Relaxed point defects in Ti3Sn2O10 (Cmm2)

Each is one defect in a periodic cell, named by the atoms that it adds and removes. Nearby atoms may have rearranged, and its site needn't be the most stable one. Unless it was free, the lattice is the bulk crystal's, which may come from another functional.

W in place of one Ti atom (O80Sn16Ti23W, charge +2), loosely relaxed in r2SCAN:
120
Lattice="6.5914 -6.5968 0 -6.5914 -6.5968 0 0 0 -15.2957" pbc="T T T"
W 6.588 -6.598 -15.217
O -0.001 -11.895 -13.964
O -0.001 -1.299 -13.962
Ti -0.001 -9.744 -13.887
O -3.3 -8.597 -13.872
O 3.299 -8.597 -13.872
O -0.001 -7.861 -13.864
Ti -3.244 -6.595 -13.855
Ti 3.234 -6.596 -13.856
O -0.001 -5.333 -13.864
O -3.3 -4.598 -13.872
O 3.298 -4.598 -13.872
Ti -0.001 -3.451 -13.887
O -4.647 -6.597 -12.452
O 4.646 -6.597 -12.452
O -1.313 -9.904 -12.446
O 1.313 -9.904 -12.446
O -1.983 -6.597 -12.432
O 1.981 -6.597 -12.431
O -1.313 -3.29 -12.446
O 1.312 -3.29 -12.445
Ti -0.002 -6.598 -12.291
Ti -3.296 -3.298 -12.349
Ti 3.295 -3.298 -12.349
Ti 6.589 -6.597 -12.208
Sn 0 -9.89 -10.87
O -3.299 -8.653 -10.862
O 3.298 -8.654 -10.862
O -0.001 -7.835 -10.859
Sn -3.324 -6.597 -10.86
Sn 3.323 -6.597 -10.86
O -0.001 -5.36 -10.859
O -3.299 -4.541 -10.862
O 3.298 -4.541 -10.862
Sn -0.001 -3.305 -10.869
O -0.001 -11.954 -10.846
O -0.001 -1.241 -10.846
O -1.337 -9.899 -9.32
O 1.336 -9.899 -9.32
O -4.647 -6.597 -9.305
O -1.956 -6.597 -9.327
Ti -0.001 -6.598 -9.26
O 1.955 -6.597 -9.327
O 4.646 -6.597 -9.305
Ti -3.296 -3.299 -9.287
O -1.337 -3.296 -9.319
O 1.336 -3.296 -9.319
Ti 3.296 -3.299 -9.287
Ti -0.001 0 -9.199
O 0 -11.954 -7.773
Sn 0 -9.889 -7.76
O -3.293 -8.658 -7.791
O 3.292 -8.658 -7.791
O 0 -7.834 -7.788
Sn -3.286 -6.598 -7.759
Sn 3.285 -6.598 -7.759
O 0 -5.36 -7.788
O -3.293 -4.537 -7.791
O 3.292 -4.537 -7.791
Sn -0.001 -3.305 -7.759
O 0 -1.241 -7.774
O -1.318 -9.898 -6.189
O 1.317 -9.898 -6.188
O -4.617 -6.597 -6.194
O -1.972 -6.597 -6.188
Ti -0.001 -6.598 -6.239
O 1.971 -6.597 -6.188
O 4.616 -6.597 -6.194
Ti -3.296 -3.299 -6.239
O -1.319 -3.298 -6.189
O 1.317 -3.298 -6.189
Ti 3.295 -3.299 -6.239
Ti -0.001 -0.001 -6.204
O -0.001 -11.875 -4.796
O -3.296 -8.576 -4.8
O 3.295 -8.576 -4.8
O -0.001 -7.919 -4.804
Ti -3.299 -6.598 -4.752
Ti 3.297 -6.598 -4.752
O -0.001 -5.276 -4.804
O -3.296 -4.619 -4.8
O 3.295 -4.619 -4.8
O -0.001 -1.319 -4.797
Ti -0.001 -9.887 -4.744
Ti -0.001 -3.307 -4.745
O -1.257 -9.906 -3.225
O 1.256 -9.906 -3.225
O -4.566 -6.597 -3.231
O -2.029 -6.597 -3.246
Sn -0.001 -6.598 -3.211
O 2.027 -6.597 -3.247
O 4.565 -6.597 -3.23
Sn -3.296 -3.299 -3.195
O -1.258 -3.29 -3.226
O 1.257 -3.29 -3.226
Sn 3.295 -3.299 -3.195
Sn -0.001 -0.001 -3.209
Sn -0.001 -9.888 -1.603
O -3.304 -8.63 -1.556
O 3.302 -8.631 -1.556
O -0.001 -7.847 -1.559
Sn -3.282 -6.598 -1.627
Sn 3.28 -6.597 -1.627
O -0.001 -5.347 -1.559
O -3.303 -4.564 -1.556
O 3.302 -4.564 -1.556
Sn 0 -3.305 -1.604
O 0 -11.957 -1.521
O 0 -1.237 -1.521
Ti -0.004 -6.597 -0.055
O -1.312 -9.882 -0.013
O 1.311 -9.882 -0.013
Ti 3.295 -9.895 -0.001
O -4.654 -6.597 -0.035
O -1.991 -6.597 -0.011
O 1.989 -6.597 -0.011
O 4.651 -6.598 -0.035
O -1.311 -3.313 -0.013
O 1.31 -3.312 -0.013
Ti 3.295 -3.298 -0.001

W in place of one Ti atom (O80Sn16Ti23W), loosely relaxed in r2SCAN:
120
Lattice="6.5914 -6.5968 0 -6.5914 -6.5968 0 0 0 -15.2957" pbc="T T T"
Ti -3.293 -9.892 -15.29
Ti -3.292 -3.294 -15.29
W 6.578 -6.588 -15.24
O -0.001 -11.833 -13.872
Ti 0.006 -9.804 -13.883
O -3.302 -8.588 -13.871
O 3.295 -8.586 -13.871
O -0.004 -7.868 -13.855
Ti 3.218 -6.596 -13.851
O -0.003 -5.313 -13.854
O -3.303 -4.591 -13.871
O 3.294 -4.592 -13.871
Ti 0.007 -3.379 -13.881
O -0.002 -1.349 -13.875
Ti -3.264 -6.596 -13.85
O -4.619 -6.592 -12.45
O 4.612 -6.591 -12.451
O -1.33 -9.876 -12.436
O 1.326 -9.875 -12.433
O -1.988 -6.591 -12.429
O 1.977 -6.591 -12.423
Ti 6.577 -6.589 -12.39
O -1.329 -3.306 -12.435
O 1.325 -3.305 -12.432
Ti -3.294 -9.893 -12.345
Ti -0.015 -6.592 -12.335
Ti -3.295 -3.296 -12.345
Sn -0.004 -9.898 -10.868
O -3.303 -8.648 -10.852
O 3.301 -8.648 -10.852
O -0.004 -7.836 -10.853
Sn -3.326 -6.593 -10.858
Sn 3.32 -6.593 -10.855
O -0.004 -5.348 -10.852
O -3.304 -4.537 -10.854
O 3.301 -4.537 -10.854
Sn -0.004 -3.284 -10.865
O -0.002 -11.946 -10.843
O -0.003 -1.237 -10.843
Ti -3.298 -9.891 -9.291
O -1.344 -9.885 -9.313
O 1.34 -9.885 -9.313
Ti 3.293 -9.89 -9.291
O -4.638 -6.592 -9.301
O -1.961 -6.592 -9.322
Ti -0.003 -6.592 -9.299
O 1.954 -6.593 -9.323
O 4.635 -6.591 -9.301
Ti 6.589 -6.594 -9.338
O -1.346 -3.299 -9.312
O 1.341 -3.297 -9.313
O -0.002 -11.947 -7.783
Sn -0.003 -9.893 -7.76
O -3.297 -8.651 -7.785
O 3.292 -8.65 -7.785
O -0.003 -7.831 -7.786
Sn -3.289 -6.591 -7.758
Sn 3.283 -6.591 -7.76
O -0.003 -5.354 -7.787
O -3.298 -4.533 -7.783
O 3.291 -4.533 -7.783
Sn -0.003 -3.293 -7.762
O -0.003 -1.237 -7.781
Ti -0.004 -6.595 -6.252
Ti 6.588 -6.593 -6.287
O -1.325 -9.888 -6.19
O 1.321 -9.886 -6.19
Ti 3.293 -9.892 -6.245
O -4.614 -6.591 -6.19
O -1.975 -6.59 -6.188
O 1.971 -6.591 -6.188
O 4.609 -6.59 -6.192
O -1.324 -3.295 -6.191
O 1.32 -3.295 -6.19
Ti 3.293 -3.295 -6.245
O -0.004 -11.864 -4.807
O -3.298 -8.57 -4.798
O 3.294 -8.569 -4.797
O -0.005 -7.911 -4.801
O -0.004 -5.269 -4.803
O -3.298 -4.611 -4.795
O 3.293 -4.611 -4.794
O -0.005 -1.314 -4.806
Ti -0.004 -9.898 -4.741
Ti -3.307 -6.592 -4.746
Ti 3.298 -6.592 -4.748
Ti -0.004 -3.289 -4.741
Sn -0.005 -13.184 -3.222
Sn -3.298 -9.885 -3.191
O -1.262 -9.897 -3.228
O 1.258 -9.895 -3.229
Sn 3.294 -9.886 -3.193
O -4.559 -6.591 -3.231
O -2.034 -6.589 -3.235
Sn -0.006 -6.59 -3.206
O 2.025 -6.59 -3.24
O 4.551 -6.589 -3.23
O -1.262 -3.282 -3.227
O 1.258 -3.281 -3.229
Sn -0.001 -9.884 -1.598
O -3.306 -8.622 -1.558
O 3.301 -8.621 -1.559
O -0.004 -7.846 -1.56
Sn -3.29 -6.589 -1.614
Sn 3.276 -6.588 -1.616
O -0.004 -5.335 -1.561
O -3.307 -4.556 -1.559
O 3.299 -4.557 -1.56
Sn -0.001 -3.299 -1.597
O -0.002 -11.94 -1.539
O -0.004 -1.239 -1.537
O -1.322 -9.879 -0.013
O 1.318 -9.876 -0.014
O -4.66 -6.59 -0.023
O -1.996 -6.589 -0.012
Ti -0.017 -6.591 -0.025
O 1.987 -6.589 -0.014
O 4.652 -6.588 -0.024
O -1.322 -3.302 -0.013
O 1.317 -3.302 -0.014

W in place of one Ti atom (O80Sn16Ti23W, charge +1, atomic moments summing to 1 μB), loosely relaxed in r2SCAN:
120
Lattice="6.5914 -6.5968 0 -6.5914 -6.5968 0 0 0 -15.2957" pbc="T T T"
O -1.319 -9.894 -15.285
O 1.322 -9.894 -15.285
O 0.001 -11.911 -13.861
Ti 0.001 -9.895 -13.871
O -3.298 -8.61 -13.86
O 3.3 -8.611 -13.86
O 0.001 -7.878 -13.861
Ti -3.295 -6.597 -13.882
Ti 3.296 -6.596 -13.882
O 0.001 -5.311 -13.859
O -3.291 -4.581 -13.86
O 3.294 -4.582 -13.86
Ti 0 -3.298 -13.879
O 0.001 -1.284 -13.859
O -1.321 -9.894 -12.431
O 1.323 -9.894 -12.431
O -4.615 -6.596 -12.429
O -1.974 -6.596 -12.429
Ti 0.001 -6.58 -12.387
O 1.976 -6.596 -12.429
O 4.618 -6.596 -12.429
Ti -3.29 -3.298 -12.37
O -1.317 -3.298 -12.429
O 1.32 -3.298 -12.429
Ti 3.291 -3.298 -12.37
Ti 0.001 -0.017 -12.387
Sn 0.001 -9.894 -10.876
Sn -3.294 -6.596 -10.863
Sn 3.297 -6.596 -10.863
Sn 0.001 -3.297 -10.866
O 0.001 -11.953 -10.845
O -3.299 -8.656 -10.844
O 3.302 -8.656 -10.844
O 0.001 -7.836 -10.845
O 0.001 -5.357 -10.847
O -3.289 -4.536 -10.844
O 3.292 -4.536 -10.844
O 0.001 -1.238 -10.847
Ti 0.001 -13.162 -9.354
Ti 0.001 -6.625 -9.354
O -1.345 -9.895 -9.335
O 1.348 -9.894 -9.335
O -4.635 -6.595 -9.307
O -1.953 -6.597 -9.307
O 1.956 -6.597 -9.307
O 4.638 -6.595 -9.307
Ti -3.291 -3.298 -9.325
O -1.335 -3.298 -9.309
O 1.337 -3.298 -9.309
Ti 3.293 -3.298 -9.324
O 0.002 -11.964 -7.787
Sn 0.001 -9.895 -7.81
O -3.293 -8.655 -7.779
O 3.296 -8.655 -7.779
O 0.002 -7.826 -7.786
Sn -3.294 -6.596 -7.753
Sn 3.297 -6.596 -7.752
O 0.001 -5.348 -7.778
O -3.295 -4.537 -7.779
O 3.298 -4.537 -7.779
Sn 0.002 -3.298 -7.763
O 0.002 -1.248 -7.778
Ti 0.001 -6.538 -6.321
Ti -3.251 -3.297 -6.27
Ti 3.253 -3.297 -6.269
Ti 0.001 -0.06 -6.321
O -1.298 -9.894 -6.221
O 1.301 -9.894 -6.221
O -4.625 -6.593 -6.182
O -1.964 -6.599 -6.182
O 1.966 -6.599 -6.182
O 4.628 -6.593 -6.182
O -1.315 -3.298 -6.191
O 1.318 -3.298 -6.191
O 0.001 -11.824 -4.76
O -3.281 -8.58 -4.804
O 3.284 -8.58 -4.804
O 0.001 -7.964 -4.76
O 0.001 -5.285 -4.805
O -3.307 -4.612 -4.803
O 3.31 -4.612 -4.803
O 0.001 -1.31 -4.805
W 0.001 -9.895 -4.743
Ti -3.295 -6.595 -4.738
Ti 3.297 -6.596 -4.738
Ti 0.001 -3.299 -4.72
O -1.258 -9.894 -3.197
O 1.261 -9.894 -3.197
O -4.557 -6.595 -3.239
O -2.032 -6.597 -3.239
Sn 0.001 -6.57 -3.186
O 2.034 -6.597 -3.239
O 4.559 -6.595 -3.239
Sn -3.282 -3.297 -3.195
O -1.252 -3.297 -3.238
O 1.255 -3.297 -3.239
Sn 3.285 -3.297 -3.195
Sn 0.001 -0.026 -3.186
O 0.001 -11.938 -1.561
Sn 0.002 -9.894 -1.555
O -3.295 -8.633 -1.564
O 3.297 -8.633 -1.564
O 0.001 -7.85 -1.561
Sn -3.294 -6.596 -1.601
Sn 3.297 -6.596 -1.601
O 0.001 -5.325 -1.556
O -3.294 -4.559 -1.564
O 3.296 -4.559 -1.564
Sn 0.002 -3.298 -1.592
O 0.001 -1.27 -1.556
Ti 0.001 -13.182 -0.012
O -4.61 -6.594 -0.007
O -1.979 -6.597 -0.007
Ti 0.001 -6.607 -0.012
O 1.981 -6.597 -0.007
O 4.613 -6.594 -0.007
Ti -3.289 -3.298 -0.004
O -1.313 -3.298 -0.003
O 1.316 -3.298 -0.002
Ti 3.291 -3.298 -0.005

W in place of one Ti atom (O80Sn16Ti23W, charge +2), loosely relaxed in HSE06:
120
Lattice="6.5914 -6.5968 0 -6.5914 -6.5968 0 0 0 -15.2957" pbc="T T T"
Ti -3.296 -3.298 -15.293
Ti 3.295 -3.298 -15.293
W 6.589 -6.597 -15.224
O -0.001 -11.893 -13.961
O -0.001 -1.301 -13.96
Ti -0.001 -9.725 -13.891
O -3.301 -8.606 -13.87
O 3.299 -8.606 -13.87
O -0.001 -7.853 -13.869
Ti -3.242 -6.595 -13.852
Ti 3.234 -6.596 -13.853
O -0.001 -5.341 -13.869
O -3.301 -4.59 -13.87
O 3.299 -4.589 -13.871
Ti -0.001 -3.469 -13.891
O -1.308 -9.897 -12.445
O 1.307 -9.897 -12.445
O -4.644 -6.597 -12.446
O -1.989 -6.597 -12.433
O 1.988 -6.597 -12.433
O 4.643 -6.597 -12.445
O -1.308 -3.298 -12.445
O 1.307 -3.298 -12.445
Ti -0.003 -6.598 -12.289
Ti -3.296 -3.298 -12.344
Ti 3.295 -3.298 -12.344
Ti 6.588 -6.598 -12.187
Sn -0.001 -9.886 -10.871
O -3.3 -8.658 -10.86
O 3.298 -8.658 -10.86
O -0.001 -7.827 -10.863
Sn -3.323 -6.597 -10.857
Sn 3.322 -6.597 -10.857
O -0.001 -5.368 -10.863
O -3.3 -4.536 -10.86
O 3.298 -4.536 -10.86
Sn -0.001 -3.309 -10.871
O -0.001 -11.957 -10.842
O -0.001 -1.238 -10.842
O -1.333 -9.897 -9.32
O 1.332 -9.897 -9.32
O -4.645 -6.597 -9.304
O -1.96 -6.597 -9.323
Ti -0.001 -6.597 -9.256
O 1.959 -6.597 -9.324
O 4.644 -6.597 -9.304
Ti -3.296 -3.299 -9.282
O -1.333 -3.297 -9.32
O 1.332 -3.297 -9.32
Ti 3.295 -3.299 -9.283
Ti -0.001 0 -9.184
O -0.001 -11.956 -7.772
Sn -0.001 -9.888 -7.76
O -3.294 -8.662 -7.792
O 3.293 -8.662 -7.792
O -0.001 -7.828 -7.79
Sn -3.29 -6.597 -7.758
Sn 3.289 -6.598 -7.758
O -0.001 -5.367 -7.79
O -3.294 -4.533 -7.792
O 3.293 -4.533 -7.792
Sn -0.001 -3.306 -7.76
O -0.001 -1.238 -7.772
O -1.314 -9.895 -6.193
O 1.313 -9.895 -6.193
O -4.613 -6.597 -6.193
O -1.978 -6.597 -6.191
Ti -0.001 -6.597 -6.238
O 1.976 -6.597 -6.192
O 4.611 -6.597 -6.193
Ti -3.296 -3.299 -6.239
O -1.314 -3.299 -6.193
O 1.312 -3.299 -6.193
Ti 3.295 -3.299 -6.239
Ti -0.001 -0.001 -6.2
O -0.001 -11.879 -4.801
O -3.297 -8.582 -4.803
O 3.295 -8.582 -4.803
O -0.001 -7.912 -4.808
Ti -3.299 -6.598 -4.754
Ti 3.296 -6.597 -4.755
O -0.001 -5.283 -4.808
O -3.297 -4.613 -4.803
O 3.295 -4.612 -4.803
O -0.001 -1.316 -4.801
Ti -0.001 -9.882 -4.75
Ti -0.001 -3.313 -4.75
O -1.254 -9.902 -3.231
O 1.253 -9.902 -3.231
O -4.565 -6.597 -3.235
O -2.034 -6.597 -3.248
Sn -0.001 -6.597 -3.21
O 2.033 -6.597 -3.248
O 4.563 -6.597 -3.235
Sn -3.296 -3.299 -3.188
O -1.254 -3.292 -3.231
O 1.253 -3.293 -3.231
Sn 3.295 -3.299 -3.188
Sn -0.001 -0.001 -3.21
Sn 0 -9.888 -1.607
O -3.304 -8.631 -1.556
O 3.303 -8.631 -1.556
O -0.001 -7.846 -1.561
Sn -3.287 -6.597 -1.627
Sn 3.284 -6.597 -1.627
O -0.001 -5.349 -1.561
O -3.304 -4.563 -1.556
O 3.303 -4.563 -1.556
Sn 0 -3.307 -1.607
O -0.001 -11.956 -1.53
O 0 -1.238 -1.53
Ti -0.005 -6.597 -0.06
O -1.305 -9.877 -0.011
O 1.304 -9.877 -0.011
O -4.65 -6.598 -0.031
O -2.001 -6.597 -0.006
O 1.999 -6.597 -0.006
O 4.65 -6.597 -0.032
O -1.305 -3.317 -0.011
O 1.304 -3.317 -0.011

W in place of one Ti atom (O80Sn16Ti23W, charge +1, atomic moments summing to 1 μB), loosely relaxed in HSE06:
120
Lattice="6.5914 -6.5968 0 -6.5914 -6.5968 0 0 0 -15.2957" pbc="T T T"
Ti -3.296 -3.298 -15.287
Ti 3.296 -3.299 -15.287
Ti 0 -9.829 -13.884
O -3.298 -8.608 -13.87
O 3.296 -8.608 -13.87
O -0.001 -7.87 -13.867
O -0.001 -5.325 -13.867
O -3.298 -4.588 -13.87
O 3.296 -4.588 -13.87
Ti 0 -3.365 -13.885
O -0.001 -11.895 -13.832
Ti -3.246 -6.595 -13.844
Ti 3.234 -6.596 -13.844
O -0.001 -1.301 -13.832
O -1.318 -9.886 -12.434
O 1.317 -9.886 -12.434
O -4.612 -6.598 -12.44
O -1.987 -6.598 -12.43
O 1.985 -6.598 -12.43
O 4.611 -6.598 -12.44
O -1.319 -3.309 -12.434
O 1.317 -3.31 -12.434
Ti -0.005 -6.597 -12.314
Ti 6.587 -6.598 -12.333
Ti -3.296 -3.298 -12.339
Ti 3.295 -3.298 -12.34
Sn -0.001 -9.904 -10.869
O -3.3 -8.66 -10.852
O 3.299 -8.66 -10.851
O -0.001 -7.83 -10.86
Sn -3.32 -6.598 -10.854
Sn 3.318 -6.597 -10.854
O -0.001 -5.366 -10.86
O -3.3 -4.535 -10.852
O 3.299 -4.536 -10.851
Sn -0.001 -3.292 -10.87
O -0.001 -11.963 -10.835
O -0.001 -1.233 -10.834
O -1.336 -9.892 -9.316
O 1.335 -9.892 -9.316
O -4.635 -6.598 -9.301
O -1.961 -6.598 -9.32
Ti -0.001 -6.598 -9.273
O 1.959 -6.598 -9.32
O 4.633 -6.598 -9.301
Ti -3.296 -3.3 -9.284
O -1.336 -3.304 -9.316
O 1.334 -3.303 -9.315
Ti 3.295 -3.3 -9.284
Ti -0.001 -0.001 -9.29
O -0.001 -11.959 -7.785
Sn -0.001 -9.897 -7.76
O -3.296 -8.663 -7.787
O 3.294 -8.663 -7.787
O -0.001 -7.83 -7.79
Sn -3.29 -6.598 -7.755
Sn 3.288 -6.598 -7.755
O -0.001 -5.366 -7.79
O -3.296 -4.533 -7.787
O 3.294 -4.533 -7.787
Sn -0.001 -3.299 -7.758
O -0.001 -1.237 -7.785
Ti -0.001 -0.001 -6.266
O -1.317 -9.893 -6.193
O 1.315 -9.893 -6.193
O -4.61 -6.598 -6.192
O -1.977 -6.598 -6.191
Ti -0.001 -6.597 -6.241
O 1.975 -6.598 -6.191
O 4.609 -6.598 -6.192
Ti -3.297 -3.299 -6.241
O -1.317 -3.303 -6.192
O 1.315 -3.303 -6.192
Ti 3.295 -3.299 -6.242
O -0.001 -11.876 -4.821
O -3.297 -8.583 -4.802
O 3.296 -8.583 -4.802
O -0.001 -7.912 -4.806
Ti -3.3 -6.598 -4.753
Ti 3.298 -6.598 -4.753
O -0.001 -5.284 -4.806
O -3.297 -4.613 -4.802
O 3.296 -4.613 -4.802
O -0.001 -1.319 -4.82
Ti -0.001 -9.893 -4.749
Ti -0.001 -3.302 -4.749
O -1.256 -9.898 -3.236
O 1.255 -9.898 -3.236
O -4.553 -6.598 -3.242
O -2.034 -6.598 -3.245
Sn -0.001 -6.598 -3.201
O 2.032 -6.598 -3.246
O 4.552 -6.598 -3.241
Sn -3.296 -3.3 -3.189
O -1.256 -3.298 -3.236
O 1.255 -3.298 -3.236
Sn 3.295 -3.3 -3.189
Sn -0.001 -0.001 -3.24
O 0 -11.943 -1.577
Sn -0.001 -9.883 -1.607
O -3.303 -8.632 -1.556
O 3.301 -8.632 -1.556
O -0.001 -7.848 -1.554
Sn -3.285 -6.598 -1.622
Sn 3.282 -6.598 -1.623
O -0.001 -5.348 -1.555
O -3.303 -4.564 -1.556
O 3.301 -4.564 -1.557
Sn -0.001 -3.311 -1.606
O 0 -1.253 -1.577
O -1.307 -9.898 -0.009
O 1.306 -9.898 -0.009
O -4.659 -6.598 -0.027
O -2.005 -6.598 -0.005
Ti -0.005 -6.598 -0.013
O 2.004 -6.598 -0.005
O 4.659 -6.598 -0.028
W 6.588 -6.598 0
O -1.307 -3.298 -0.009
O 1.306 -3.298 -0.009

W in place of one Ti atom (O80Sn16Ti23W), loosely relaxed in HSE06:
120
Lattice="6.5914 -6.5968 0 -6.5914 -6.5968 0 0 0 -15.2957" pbc="T T T"
Ti -3.292 -9.893 -15.282
Ti -3.291 -3.295 -15.282
W 6.58 -6.591 -15.238
Ti 0.007 -9.809 -13.886
O -3.303 -8.601 -13.869
O 3.296 -8.601 -13.869
O -0.004 -7.839 -13.86
O -0.004 -5.342 -13.86
O -3.303 -4.579 -13.869
O 3.297 -4.579 -13.869
Ti 0.007 -3.371 -13.885
O -0.002 -11.774 -13.844
Ti -3.254 -6.598 -13.84
Ti 3.217 -6.599 -13.84
O -0.002 -1.406 -13.844
O -4.6 -6.591 -12.458
O 4.592 -6.59 -12.458
Ti 6.576 -6.591 -12.537
O -1.327 -9.853 -12.428
O 1.321 -9.853 -12.428
O -1.993 -6.591 -12.421
O 1.983 -6.591 -12.42
O -1.327 -3.328 -12.429
O 1.321 -3.328 -12.428
Ti -3.292 -9.894 -12.335
Ti -0.015 -6.591 -12.32
Ti -3.293 -3.297 -12.335
Sn -0.003 -9.903 -10.866
Sn -3.331 -6.592 -10.852
Sn 3.325 -6.592 -10.853
Sn -0.003 -3.278 -10.867
O -0.004 -11.944 -10.834
O -3.312 -8.654 -10.847
O 3.307 -8.654 -10.847
O -0.004 -7.824 -10.849
O -0.004 -5.358 -10.849
O -3.312 -4.529 -10.848
O 3.307 -4.529 -10.848
O -0.004 -1.237 -10.834
Ti -0.003 -13.186 -9.42
Ti -3.299 -9.887 -9.28
O -1.343 -9.874 -9.31
O 1.337 -9.874 -9.31
Ti 3.292 -9.887 -9.28
O -4.633 -6.591 -9.301
O -1.965 -6.591 -9.318
Ti -0.003 -6.589 -9.278
O 1.96 -6.591 -9.319
O 4.626 -6.591 -9.3
O -1.343 -3.308 -9.31
O 1.336 -3.307 -9.31
O -0.003 -11.952 -7.78
Sn -0.003 -9.898 -7.755
O -3.301 -8.656 -7.782
O 3.295 -8.656 -7.782
O -0.003 -7.826 -7.784
Sn -3.295 -6.59 -7.754
Sn 3.289 -6.591 -7.753
O -0.003 -5.357 -7.785
O -3.301 -4.526 -7.781
O 3.294 -4.526 -7.782
Sn -0.003 -3.285 -7.755
O -0.003 -1.231 -7.78
Ti 6.587 -6.594 -6.324
O -1.321 -9.885 -6.19
O 1.315 -9.885 -6.19
Ti 3.291 -9.891 -6.237
O -4.61 -6.591 -6.19
O -1.985 -6.591 -6.191
Ti -0.005 -6.594 -6.235
O 1.978 -6.59 -6.191
O 4.604 -6.591 -6.19
O -1.321 -3.297 -6.19
O 1.315 -3.297 -6.19
Ti 3.292 -3.294 -6.237
O -0.004 -11.868 -4.809
O -3.3 -8.575 -4.799
O 3.294 -8.575 -4.799
O -0.004 -7.906 -4.808
Ti 3.298 -6.592 -4.751
O -0.004 -5.274 -4.807
O -3.3 -4.605 -4.799
O 3.294 -4.605 -4.799
O -0.004 -1.312 -4.809
Ti -0.004 -9.917 -4.745
Ti -3.306 -6.592 -4.749
Ti -0.004 -3.27 -4.745
Sn -0.003 -13.188 -3.221
Sn -3.299 -9.888 -3.187
O -1.261 -9.89 -3.235
O 1.255 -9.89 -3.235
Sn 3.292 -9.889 -3.187
O -4.552 -6.591 -3.24
O -2.039 -6.59 -3.241
Sn -0.004 -6.591 -3.205
O 2.032 -6.591 -3.243
O 4.545 -6.591 -3.24
O -1.261 -3.292 -3.234
O 1.255 -3.292 -3.235
Sn -0.002 -9.884 -1.605
O -3.315 -8.626 -1.557
O 3.31 -8.625 -1.557
O -0.003 -7.843 -1.562
Sn -3.297 -6.592 -1.619
Sn 3.286 -6.592 -1.62
O -0.003 -5.338 -1.562
O -3.315 -4.556 -1.556
O 3.309 -4.557 -1.556
Sn -0.002 -3.297 -1.604
O -0.002 -1.245 -1.55
O -0.002 -11.936 -1.55
O -1.315 -9.862 -0.009
O 1.31 -9.862 -0.009
O -4.662 -6.59 -0.007
O -2.009 -6.59 -0.013
Ti -0.018 -6.59 -0.016
O 2.003 -6.59 -0.013
O 4.655 -6.59 -0.011
O -1.315 -3.318 -0.009
O 1.311 -3.319 -0.009
